Relaxed structures from a DFT study of interstitial C near the interface of SiO2 on the polar faces of 4H-SiC

They can include metastable forms and reference structures, such as a clean host or a free molecule. Learned potentials proposed many of the starting structures, and made any amorphous part.

A periodic cell (C92H8O63Si120), relaxed in r2SCAN:
283
Lattice="11.0972 0 0 -0.4268 11.089 0 -0.8096 0.6209 25.9901" pbc="T T T"
C 4.047 4.629 0.497
C 4.922 1.63 0.647
C 3.161 7.62 0.622
C 7.954 1.037 0.73
C 0.962 5.298 0.722
C 6.147 6.856 0.693
C 8.265 9.02 0.695
C 10.84 0.108 0.75
C 1.876 2.378 0.757
C 10.004 3.046 0.779
C 7.024 3.885 0.771
C 9.175 6.063 0.812
C 0.175 8.284 0.8
C 5.295 9.811 0.781
C 2.308 10.556 0.756
Si 3.618 2.893 1.224
Si 2.745 5.848 1.16
Si 6.587 2.169 1.337
Si 5.727 5.123 1.279
Si 7.844 7.316 1.341
Si 4.869 8.079 1.322
Si 1.888 8.814 1.333
Si 7.027 10.315 1.258
Si 1.447 0.655 1.367
Si 0.595 3.575 1.373
Si 8.731 4.311 1.379
Si -0.233 6.581 1.429
Si 9.972 9.496 1.361
Si 4.025 11.039 1.354
Si 9.627 1.36 1.482
C 2.747 5.838 3.126
C 6.591 2.147 3.233
C 3.616 2.894 3.162
C 5.725 5.105 3.191
C 7.871 7.313 3.232
C 4.875 8.065 3.215
C 1.902 8.799 3.229
C 7.03 10.307 3.19
C 4.032 11.031 3.24
C 1.463 0.664 3.255
C 9.598 1.384 3.326
C 0.614 3.605 3.26
C 8.731 4.351 3.261
C -0.225 6.566 3.288
C 9.995 9.516 3.253
Si 3.181 1.173 3.846
Si 5.307 3.382 3.836
Si 2.336 4.12 3.814
Si 7.434 5.589 3.849
Si 4.447 6.334 3.817
Si 1.493 7.066 3.845
Si 6.59 8.566 3.83
Si 6.169 0.425 3.854
Si 0.206 1.891 3.912
Si 8.295 2.628 3.884
Si 10.441 4.839 3.886
Si 9.578 7.799 3.88
Si 3.605 9.301 3.856
Si 0.615 10.021 3.868
Si 8.723 10.747 3.89
C 5.315 3.376 5.746
C 2.341 4.119 5.737
C 4.459 6.335 5.732
C 1.492 7.066 5.75
C 6.594 8.559 5.74
C 6.173 0.416 5.757
C 3.186 1.167 5.756
C 0.2 1.892 5.794
C 8.298 2.629 5.775
C 10.441 4.844 5.774
C 7.444 5.59 5.751
C 9.585 7.802 5.771
C 3.611 9.298 5.757
C 0.623 10.024 5.769
C 8.726 10.754 5.78
Si 1.484 0.663 6.392
Si 9.581 1.395 6.388
Si 6.589 2.137 6.383
Si 3.615 2.887 6.379
Si 0.637 3.622 6.381
Si 8.727 4.356 6.378
Si 5.735 5.102 6.367
Si 2.766 5.838 6.376
Si -0.219 6.573 6.371
Si 7.869 7.32 6.367
Si 4.889 8.061 6.366
Si 1.91 8.792 6.379
Si 10.012 9.528 6.39
Si 7.018 10.274 6.391
Si 4.04 11.022 6.382
C 1.486 0.665 8.286
C 9.583 1.395 8.273
C 6.59 2.132 8.28
C 3.621 2.882 8.284
C 0.642 3.622 8.273
C 8.734 4.354 8.267
C 5.74 5.102 8.265
C 2.769 5.837 8.279
C -0.215 6.576 8.261
C 7.873 7.323 8.256
C 4.895 8.059 8.267
C 1.914 8.792 8.274
C 10.016 9.534 8.28
C 7.021 10.277 8.289
C 4.043 11.018 8.284
Si 7.879 0.913 8.923
Si 4.89 1.649 8.94
Si 1.92 2.394 8.91
Si 10.03 3.113 8.877
Si 7.014 3.858 8.879
Si 4.043 4.603 8.919
Si 1.064 5.345 8.9
Si 9.162 6.095 8.858
Si 6.17 6.828 8.898
Si 3.197 7.563 8.911
Si 0.205 8.302 8.889
Si 8.303 9.044 8.904
Si 5.317 9.78 8.919
Si 2.341 10.518 8.904
Si -0.656 11.263 8.902
C 9.164 6.093 10.735
C 7.887 0.917 10.837
C 1.928 2.397 10.82
C 10.042 3.106 10.766
C 7.014 3.849 10.761
C 4.05 4.604 10.831
C 1.068 5.343 10.814
C 6.174 6.829 10.798
C 3.204 7.566 10.821
C 0.206 8.302 10.785
C 8.305 9.045 10.801
C 5.319 9.781 10.826
C 2.341 10.519 10.791
C -0.654 11.269 10.795
C 4.89 1.647 10.873
Si 8.736 4.346 11.267
Si 1.49 0.662 11.399
Si 0.637 3.609 11.406
Si 5.774 5.097 11.416
Si -0.235 6.577 11.363
Si 7.884 7.31 11.403
Si 1.914 8.801 11.415
Si 10.022 9.541 11.397
Si 9.598 1.404 11.46
Si 6.61 2.146 11.481
Si 3.617 2.897 11.507
Si 2.784 5.845 11.455
Si 4.91 8.062 11.473
Si 7.025 10.277 11.452
Si 4.032 10.992 11.478
C 8.753 4.329 13.08
C 1.501 0.667 13.25
C 5.816 5.09 13.291
C -0.243 6.564 13.294
C 7.904 7.295 13.289
C 1.896 8.803 13.287
C 10.034 9.544 13.265
C 7.025 10.283 13.342
C 9.613 1.412 13.419
C 6.621 2.153 13.41
C 0.627 3.608 13.378
C 2.799 5.863 13.36
C 4.926 8.06 13.418
C 4.024 10.97 13.389
C 3.601 2.916 13.472
Si 10.393 4.831 13.621
Si 7.58 5.531 13.887
Si 4.557 6.31 13.945
Si 1.468 7.095 13.904
Si 9.594 7.827 13.87
Si 0.633 10.043 13.887
Si 8.744 10.752 13.935
Si 6.151 0.41 14.002
Si 3.185 1.134 13.969
Si 0.256 1.847 13.968
Si 8.36 2.726 13.982
Si 5.359 3.413 13.997
Si 6.663 8.544 13.982
Si 2.291 4.201 14.058
Si 3.565 9.221 14.051
H 1.26 7.167 15.342
O 9.538 7.955 15.498
O 0.673 10.215 15.528
O 5.952 0.398 15.601
O 2.998 0.986 15.597
O 0.524 1.68 15.605
O 5.443 3.641 15.624
O 1.938 4.51 15.645
C 8.201 4.91 15.604
O 4.762 6.176 15.571
O 6.996 8.563 15.608
O 8.747 10.521 15.562
C 8.548 3.58 15.702
O 3.306 8.934 15.657
Si 1.567 0.533 16.233
Si 8.483 9.024 16.167
H 8.195 5.514 16.506
Si 5.116 4.929 16.565
H -0.493 1.953 16.883
Si 2.325 5.146 17.113
O 2.393 6.764 17.094
Si 3.046 8.257 17.138
Si 6.18 0.752 17.176
O 7.341 1.834 17.165
Si 8.65 2.722 17.446
O 3.795 4.563 17.405
O 10.011 1.902 17.644
O 6.165 5.334 17.708
O 8.737 9.005 17.726
O 1.624 0.425 17.828
O 4.855 1.44 17.823
O 4.503 8.185 17.809
O 6.057 10.389 17.819
O 2.05 9.128 18.064
O 1.413 4.59 18.317
O 8.586 3.996 18.421
Si 5.537 9.104 18.647
O 8.912 6.588 18.755
Si 8.347 8.082 18.998
Si 1.432 10.337 18.966
O 6.734 8.113 19.069
Si 4.504 2.241 19.198
O 2.927 2.617 19.241
Si 5.814 5.085 19.321
O 5.392 3.541 19.455
Si 8.638 5.168 19.504
O 8.055 1.378 19.645
Si 1.804 3.695 19.644
O 0.01 10.033 19.64
H 4.763 5.985 19.786
O 4.793 9.626 19.959
O 0.459 2.985 20.18
O 7.167 5.311 20.176
O 2.447 10.672 20.196
O 8.974 8.688 20.332
O 4.843 1.23 20.397
O 9.768 4.898 20.606
Si 4 10.8 20.71
O 2.367 4.649 20.859
Si 10.045 9.786 20.852
Si 8.556 1.197 21.097
Si -0.616 3.586 21.26
O 9.264 11.079 21.365
O 9.394 2.514 21.695
O 1.026 6.708 21.753
O -0.24 9.057 22.069
O 7.323 0.915 22.214
Si 1.581 5.234 22.16
O 4.48 10.647 22.249
O 0.33 4.22 22.465
Si 0.174 7.666 22.742
Si 5.619 11.515 23.052
O 9.949 6.821 23.206
O 2.483 5.472 23.498
O 5.204 1.544 23.852
O 1.128 7.926 24.041
O 8.811 4.476 24.109
O 4.108 3.695 24.229
O 9.772 2.044 24.314
O 5.049 5.988 24.3
O 3.923 8.183 24.266
O 6.67 8.23 24.278
O 2.384 10.122 24.34
O 8.697 10.366 24.337
O 6.132 10.636 24.314
O -0.011 11.226 24.333
O 2.598 1.594 24.377
Si 9.584 5.888 24.463
Si 3.647 5.168 24.584
Si 4.065 2.196 24.745
Si 5.306 7.508 24.808
Si 2.428 8.564 24.755
Si 7.299 9.666 24.822
Si 1.486 11.321 24.898
Si 9.616 11.627 24.859
Si 8.791 3.123 25.029
O 7.443 2.134 25.324
O -0.101 5.662 25.283
O 8.554 6.779 25.359
H 0.986 3.011 25.651
H 6.245 4.492 25.666
H -0.652 8.856 25.695
H 4.458 10.445 25.678

A periodic cell (C92H8O63Si120), relaxed in r2SCAN:
283
Lattice="11.0972 0 0 -0.4268 11.089 0 -0.8096 0.6209 25.9901" pbc="T T T"
C 4.068 4.642 0.502
C 4.94 1.642 0.645
C 3.178 7.632 0.623
C 7.969 1.048 0.734
C 0.98 5.309 0.725
C 6.165 6.87 0.697
C 8.282 9.034 0.699
C 10.858 0.119 0.761
C 1.893 2.39 0.756
C 10.021 3.059 0.783
C 7.041 3.897 0.775
C 9.191 6.074 0.813
C 0.19 8.296 0.799
C 5.311 9.823 0.78
C 2.325 10.568 0.754
Si 3.634 2.906 1.23
Si 2.762 5.86 1.167
Si 6.604 2.183 1.344
Si 5.746 5.137 1.29
Si 7.861 7.328 1.348
Si 4.885 8.092 1.329
Si 1.903 8.825 1.337
Si 7.041 10.328 1.267
Si 1.466 0.669 1.374
Si 0.613 3.587 1.38
Si 8.745 4.325 1.388
Si -0.218 6.592 1.432
Si 9.989 9.507 1.373
Si 4.042 11.05 1.357
Si 9.641 1.373 1.491
C 2.759 5.851 3.125
C 6.603 2.16 3.233
C 3.628 2.907 3.161
C 5.738 5.119 3.193
C 7.884 7.326 3.232
C 4.887 8.079 3.215
C 1.913 8.812 3.227
C 7.043 10.32 3.191
C 4.044 11.044 3.237
C 1.476 0.677 3.255
C 9.61 1.397 3.328
C 0.626 3.617 3.26
C 8.744 4.364 3.263
C -0.214 6.579 3.287
C 10.007 9.529 3.256
Si 5.319 3.395 3.84
Si 2.347 4.133 3.82
Si 4.458 6.347 3.822
Si 1.504 7.08 3.848
Si 6.601 8.578 3.834
Si 6.18 0.439 3.858
Si 3.193 1.187 3.85
Si 0.218 1.904 3.918
Si 8.307 2.641 3.891
Si 10.453 4.852 3.892
Si 7.447 5.602 3.855
Si 9.59 7.811 3.885
Si 3.616 9.315 3.859
Si 0.628 10.034 3.873
Si 8.735 10.761 3.896
C 5.322 3.39 5.744
C 2.348 4.132 5.736
C 4.465 6.349 5.73
C 1.499 7.081 5.747
C 6.602 8.573 5.737
C 6.18 0.431 5.754
C 3.194 1.182 5.753
C 0.209 1.907 5.795
C 8.306 2.643 5.775
C 10.45 4.858 5.774
C 7.452 5.604 5.75
C 9.594 7.816 5.769
C 3.618 9.313 5.754
C 0.632 10.039 5.766
C 8.735 10.769 5.78
Si 1.492 0.678 6.396
Si 9.589 1.411 6.396
Si 6.596 2.152 6.385
Si 3.621 2.9 6.382
Si 0.643 3.636 6.39
Si 8.736 4.37 6.383
Si 5.742 5.116 6.368
Si 2.77 5.853 6.378
Si -0.212 6.586 6.377
Si 7.878 7.334 6.369
Si 4.894 8.076 6.365
Si 1.917 8.807 6.383
Si 10.021 9.542 6.391
Si 7.025 10.29 6.391
Si 4.047 11.037 6.385
C 1.492 0.681 8.283
C 9.589 1.415 8.276
C 6.594 2.148 8.276
C 3.622 2.894 8.28
C 0.643 3.637 8.276
C 8.739 4.37 8.264
C 5.742 5.116 8.26
C 2.767 5.853 8.274
C -0.211 6.59 8.259
C 7.879 7.339 8.252
C 4.895 8.077 8.259
C 1.917 8.808 8.272
C 10.024 9.549 8.271
C 7.024 10.294 8.28
C 4.046 11.034 8.282
Si 7.884 0.93 8.919
Si 4.894 1.665 8.941
Si 1.92 2.41 8.922
Si 10.033 3.136 8.896
Si 7.021 3.874 8.878
Si 4.037 4.617 8.909
Si 1.062 5.358 8.914
Si 9.169 6.107 8.864
Si 6.171 6.846 8.883
Si 3.197 7.577 8.91
Si 0.208 8.313 8.896
Si 8.31 9.065 8.89
Si 5.319 9.797 8.916
Si 2.343 10.534 8.909
Si -0.648 11.278 8.901
C 9.165 6.105 10.733
C 7.889 0.933 10.824
C 1.92 2.417 10.823
C 10.035 3.132 10.786
C 7.014 3.868 10.754
C 4.033 4.617 10.81
C 1.061 5.355 10.818
C 6.17 6.85 10.777
C 3.201 7.58 10.816
C 0.205 8.308 10.782
C 8.311 9.075 10.778
C 5.319 9.797 10.82
C 2.341 10.534 10.796
C -0.647 11.283 10.783
C 4.893 1.663 10.871
Si 8.728 4.37 11.315
Si 1.488 0.684 11.405
Si 9.605 1.415 11.449
Si 5.754 5.112 11.363
Si -0.239 6.578 11.405
Si 7.89 7.339 11.353
Si 1.907 8.813 11.416
Si 10.031 9.556 11.389
Si 7.028 10.296 11.437
Si 6.618 2.163 11.471
Si 3.611 2.909 11.5
Si 0.627 3.632 11.466
Si 2.767 5.858 11.45
Si 4.904 8.078 11.46
Si 4.031 11.008 11.48
C 8.716 4.365 13.135
C 5.757 5.11 13.236
C 7.9 7.36 13.241
C 1.495 0.684 13.258
C -0.26 6.558 13.29
C 1.892 8.812 13.29
C 10.035 9.555 13.259
C 7.024 10.3 13.327
C 9.621 1.4 13.371
C 6.634 2.164 13.401
C 0.605 3.628 13.38
C 2.778 5.874 13.356
C 4.917 8.073 13.403
C 4.027 10.986 13.402
C 3.61 2.929 13.466
Si 7.499 5.609 13.613
Si 9.616 7.825 13.845
Si 4.522 6.328 13.926
Si 1.431 7.098 13.895
Si 0.632 10.056 13.885
Si 8.749 10.761 13.92
Si 6.164 0.429 13.98
Si 3.174 1.153 13.965
Si 0.241 1.879 13.986
Si 8.391 2.711 13.952
Si 5.373 3.421 13.968
Si 2.268 4.197 14.036
Si 10.338 4.837 13.971
Si 6.648 8.572 13.961
Si 3.558 9.231 14.041
H 1.265 7.165 15.342
O 4.781 6.177 15.548
O 9.524 7.937 15.474
O 0.685 10.209 15.532
O 6.049 0.428 15.595
O 2.972 1.02 15.593
O 0.455 1.651 15.634
C 8.977 3.309 15.6
O 5.568 3.665 15.587
O 2 4.48 15.649
O 6.98 8.571 15.589
O 8.744 10.51 15.554
C 9.752 4.388 15.713
O 3.337 8.939 15.659
Si 8.48 9.005 16.133
Si 1.539 0.546 16.223
Si 5.197 4.937 16.524
H 10.054 4.839 16.655
H 10.285 1.784 17.052
Si 2.399 5.124 17.091
O 2.428 6.741 17.087
Si 3.071 8.235 17.118
Si 6.154 0.721 17.171
O 7.328 1.774 17.422
O 3.882 4.557 17.386
O 4.789 1.404 17.742
O 6.262 5.317 17.669
O 8.734 8.941 17.7
O 4.523 8.136 17.808
O 1.229 11.504 17.823
O 9.968 1.5 17.923
O 6.022 10.369 17.863
O 2.086 9.102 18.067
O 1.502 4.578 18.322
Si 8.573 2.155 18.372
O 8.698 3.768 18.576
O 8.931 6.477 18.733
Si 5.55 9.038 18.657
Si 1.474 10.328 18.939
Si 8.375 7.986 18.953
Si 4.526 2.199 19.138
O 6.764 8.058 19.068
O 2.969 2.595 19.301
Si 5.856 5.03 19.256
O 5.471 3.467 19.37
Si 8.668 5.074 19.522
O 0.057 10.021 19.64
Si 1.864 3.708 19.657
H 4.788 5.904 19.732
O 8.177 1.442 19.785
O 4.824 9.53 20
O 0.497 3.025 20.194
O 7.185 5.233 20.16
O 2.495 10.672 20.172
O 4.968 1.156 20.286
O 9.036 8.609 20.276
O 9.765 4.889 20.69
Si 4.049 10.762 20.677
Si 10.09 9.705 20.816
O 2.425 4.657 20.878
Si 8.674 1.172 21.282
Si -0.536 3.618 21.309
O 9.267 10.996 21.334
O 9.517 2.482 21.751
O 1.056 6.707 21.753
O -0.222 9.034 22.067
O 7.354 0.931 22.217
Si 1.65 5.255 22.177
O 4.515 10.676 22.229
O 0.408 4.229 22.505
Si 0.201 7.649 22.754
Si 5.625 11.527 23.067
O 9.972 6.811 23.205
O 2.537 5.519 23.508
O 5.227 1.576 23.836
O 1.15 7.928 24.045
O 8.84 4.472 24.1
O 4.117 3.709 24.224
O 9.781 2.045 24.324
O 5.088 5.998 24.31
O 3.945 8.19 24.267
O 6.688 8.252 24.278
O 2.397 10.126 24.334
O 8.713 10.388 24.333
O 6.16 10.655 24.308
O 0.006 11.242 24.332
O 2.626 1.594 24.367
Si 9.599 5.888 24.471
Si 3.685 5.185 24.604
Si 4.082 2.213 24.75
Si 5.33 7.521 24.818
Si 2.45 8.57 24.763
Si 7.321 9.679 24.834
Si 1.506 11.328 24.901
Si 9.64 11.635 24.885
Si 8.807 3.133 25.045
O 7.455 2.149 25.325
O -0.084 5.673 25.285
O 8.558 6.774 25.355
H 1.002 3.024 25.651
H 6.264 4.507 25.67
H -0.64 8.869 25.694
H 4.471 10.455 25.678

A periodic cell (C92H8O63Si120), relaxed in r2SCAN:
283
Lattice="11.0972 0 0 -0.4268 11.089 0 -0.8096 0.6209 25.9901" pbc="T T T"
C 4.066 4.636 0.504
C 4.934 1.635 0.638
C 3.173 7.624 0.622
C 7.963 1.041 0.727
C 0.975 5.301 0.722
C 6.161 6.863 0.696
C 8.277 9.027 0.694
C 2.319 10.558 0.749
C 10.853 0.11 0.755
C 1.888 2.381 0.75
C 10.016 3.051 0.777
C 7.035 3.889 0.771
C 9.184 6.065 0.808
C 0.184 8.287 0.795
C 5.306 9.815 0.774
Si 3.627 2.898 1.228
Si 2.756 5.852 1.167
Si 6.598 2.174 1.341
Si 5.742 5.13 1.292
Si 7.856 7.321 1.347
Si 4.879 8.084 1.328
Si 1.896 8.816 1.336
Si 7.035 10.32 1.264
Si 1.461 0.66 1.371
Si 0.608 3.578 1.376
Si 8.739 4.316 1.384
Si -0.224 6.584 1.429
Si 9.985 9.498 1.37
Si 4.035 11.042 1.353
Si 9.635 1.363 1.487
C 2.75 5.84 3.12
C 6.594 2.148 3.227
C 3.62 2.896 3.155
C 5.729 5.109 3.19
C 7.876 7.317 3.228
C 4.878 8.069 3.21
C 1.904 8.802 3.224
C 7.034 10.309 3.184
C 4.034 11.034 3.232
C 1.468 0.666 3.251
C 9.601 1.385 3.321
C 0.619 3.606 3.254
C 8.735 4.353 3.256
C -0.222 6.569 3.282
C 9.999 9.518 3.251
Si 5.309 3.383 3.837
Si 2.34 4.122 3.816
Si 4.448 6.338 3.819
Si 1.496 7.069 3.846
Si 6.591 8.568 3.832
Si 6.17 0.426 3.854
Si 3.184 1.175 3.85
Si 0.209 1.892 3.913
Si 8.297 2.629 3.884
Si 10.444 4.84 3.886
Si 7.438 5.591 3.85
Si 9.581 7.801 3.883
Si 3.606 9.304 3.858
Si 0.618 10.023 3.873
Si 8.725 10.748 3.892
C 6.167 0.413 5.747
C 5.31 3.376 5.738
C 2.34 4.121 5.728
C 7.44 5.591 5.741
C 4.451 6.338 5.723
C 1.49 7.069 5.741
C 6.588 8.561 5.731
C 3.181 1.169 5.753
C 0.197 1.893 5.787
C 8.294 2.627 5.764
C 10.44 4.845 5.764
C 9.582 7.803 5.765
C 3.605 9.3 5.752
C 0.619 10.025 5.767
C 8.722 10.751 5.772
Si 1.478 0.665 6.399
Si 9.575 1.391 6.384
Si 6.583 2.133 6.375
Si 3.61 2.888 6.383
Si 0.636 3.624 6.378
Si 8.725 4.356 6.371
Si 5.727 5.106 6.358
Si 2.759 5.839 6.378
Si -0.22 6.574 6.37
Si 7.862 7.323 6.361
Si 4.881 8.062 6.367
Si 1.904 8.793 6.384
Si 10.008 9.528 6.395
Si 7.012 10.274 6.392
Si 4.034 11.022 6.386
C 8.725 4.352 8.246
C 5.722 5.107 8.241
C -0.218 6.577 8.246
C 7.858 7.328 8.237
C 1.473 0.667 8.288
C 9.572 1.388 8.256
C 6.577 2.123 8.257
C 3.608 2.882 8.282
C 0.639 3.624 8.256
C 2.754 5.837 8.277
C 4.882 8.059 8.261
C 1.902 8.792 8.273
C 10.007 9.532 8.278
C 7.01 10.277 8.283
C 4.029 11.016 8.282
Si 6.987 3.853 8.841
Si 9.156 6.106 8.831
Si 7.869 0.915 8.919
Si 4.878 1.648 8.937
Si 1.904 2.397 8.925
Si 10.034 3.103 8.854
Si 4.029 4.604 8.917
Si 1.048 5.341 8.911
Si 6.159 6.826 8.889
Si 3.183 7.561 8.915
Si 0.192 8.297 8.9
Si 8.292 9.043 8.902
Si 5.304 9.779 8.918
Si 2.323 10.518 8.911
Si -0.671 11.263 8.91
C 10.045 3.091 10.714
C 6.974 3.842 10.691
C 9.152 6.108 10.68
C 7.871 0.92 10.831
C 1.899 2.404 10.832
C 4.031 4.604 10.825
C 1.045 5.337 10.822
C 6.158 6.824 10.786
C 3.185 7.561 10.822
C 0.185 8.29 10.789
C 8.289 9.041 10.795
C 5.303 9.777 10.822
C 2.313 10.517 10.796
C -0.678 11.271 10.803
C 4.872 1.645 10.864
Si 8.721 4.341 11.123
Si 1.461 0.669 11.413
Si 5.764 5.087 11.396
Si -0.266 6.556 11.398
Si 7.875 7.296 11.389
Si 1.887 8.793 11.42
Si 10.006 9.538 11.4
Si 7.014 10.275 11.442
Si 9.579 1.427 11.47
Si 6.597 2.159 11.464
Si 3.594 2.895 11.5
Si 0.595 3.617 11.465
Si 2.756 5.837 11.46
Si 4.894 8.054 11.465
Si 4.008 10.989 11.465
C 8.717 4.302 12.845
C 1.465 0.67 13.273
C 5.806 5.075 13.28
C -0.295 6.527 13.293
C 7.892 7.27 13.281
C 1.867 8.786 13.297
C 10.008 9.549 13.272
C 7.012 10.272 13.333
C 9.576 1.451 13.443
C 6.605 2.164 13.397
C 0.554 3.621 13.425
C 2.774 5.85 13.371
C 4.909 8.046 13.412
C 3.997 10.965 13.372
C 3.575 2.913 13.465
Si 7.634 5.439 13.8
Si 6.14 0.408 13.944
Si 10.174 4.793 13.854
Si 4.546 6.29 13.932
Si 1.406 7.062 13.899
Si 9.588 7.803 13.852
Si 0.609 10.035 13.89
Si 8.722 10.775 13.937
Si 3.157 1.136 13.952
Si 0.213 1.867 14.007
Si 8.339 2.857 13.981
Si 5.341 3.403 13.966
Si 6.654 8.518 13.966
Si 3.545 9.206 14.034
Si 2.239 4.183 14.051
C 8.716 4.492 15.154
H 1.241 7.134 15.347
O 9.532 7.916 15.49
O 0.674 10.197 15.541
O 2.973 1.007 15.589
O 5.512 3.611 15.608
O 4.785 6.153 15.568
O 6.978 8.547 15.605
O 8.742 10.484 15.566
O 5.481 11.391 15.554
O 0.442 1.647 15.674
O 2.009 4.448 15.679
O 3.319 8.924 15.661
O 8.203 1.931 15.929
Si 8.481 8.981 16.13
Si 1.549 0.528 16.218
H 8.71 4.566 16.239
Si 5.189 4.905 16.531
C 7.703 1.71 17.045
Si 6.119 0.662 17.093
Si 2.402 5.108 17.112
O 2.414 6.725 17.1
Si 3.058 8.216 17.113
H -0.51 1.793 17.223
O 3.892 4.568 17.439
O 4.896 1.52 17.726
O 6.3 5.245 17.657
O 8.731 8.978 17.705
O 4.515 8.117 17.804
O 1.265 11.492 17.822
O 5.982 10.373 17.897
O 10.241 1.608 18.112
O 2.086 9.082 18.082
O 1.512 4.556 18.349
Si 8.809 2.235 18.47
O 8.86 3.855 18.569
Si 5.532 9.009 18.665
O 8.997 6.55 18.77
Si 1.484 10.317 18.943
Si 8.381 8.038 18.964
O 6.766 8.045 19.053
Si 4.574 2.218 19.163
O 3.017 2.607 19.344
Si 5.916 5.028 19.259
O 5.531 3.469 19.443
Si 8.759 5.147 19.548
O 0.061 10.03 19.648
Si 1.899 3.715 19.694
H 4.862 5.919 19.728
O 8.209 1.505 19.786
O 4.817 9.481 20.022
O 7.258 5.237 20.143
O 5.01 1.109 20.243
O 2.506 10.666 20.176
O 0.539 3.034 20.258
O 8.989 8.696 20.294
O 9.834 4.94 20.727
Si 4.06 10.738 20.676
Si -1.004 9.743 20.83
O 2.453 4.684 20.901
Si 8.688 1.215 21.309
O 9.302 11.062 21.341
Si -0.496 3.654 21.356
O 9.512 2.542 21.758
O 1.057 6.727 21.758
O -0.238 9.044 22.073
O 7.354 0.958 22.206
Si 1.674 5.289 22.197
O 4.526 10.685 22.226
O 0.444 4.254 22.552
Si 0.19 7.659 22.761
Si 5.629 11.542 23.07
O 9.963 6.813 23.202
O 2.557 5.572 23.52
O 5.226 1.592 23.827
O 8.846 4.463 24.091
O 1.133 7.938 24.051
O 4.079 3.707 24.209
O 9.773 2.032 24.313
O 5.102 5.986 24.317
O 3.938 8.173 24.265
O 6.677 8.255 24.271
O 2.401 10.117 24.331
O 8.713 10.378 24.325
O 6.169 10.666 24.3
O 0.005 11.233 24.326
O 2.624 1.58 24.356
Si 9.594 5.884 24.468
Si 3.691 5.189 24.615
Si 4.071 2.212 24.745
Si 5.328 7.514 24.82
Si 2.446 8.562 24.765
Si 7.319 9.676 24.832
Si 1.504 11.316 24.898
Si 9.639 11.625 24.883
Si 8.806 3.125 25.041
O 7.452 2.143 25.317
O -0.089 5.675 25.28
O 8.544 6.762 25.348
H 0.997 3.014 25.645
H 6.258 4.499 25.667
H -0.646 8.861 25.69
H 4.463 10.445 25.672
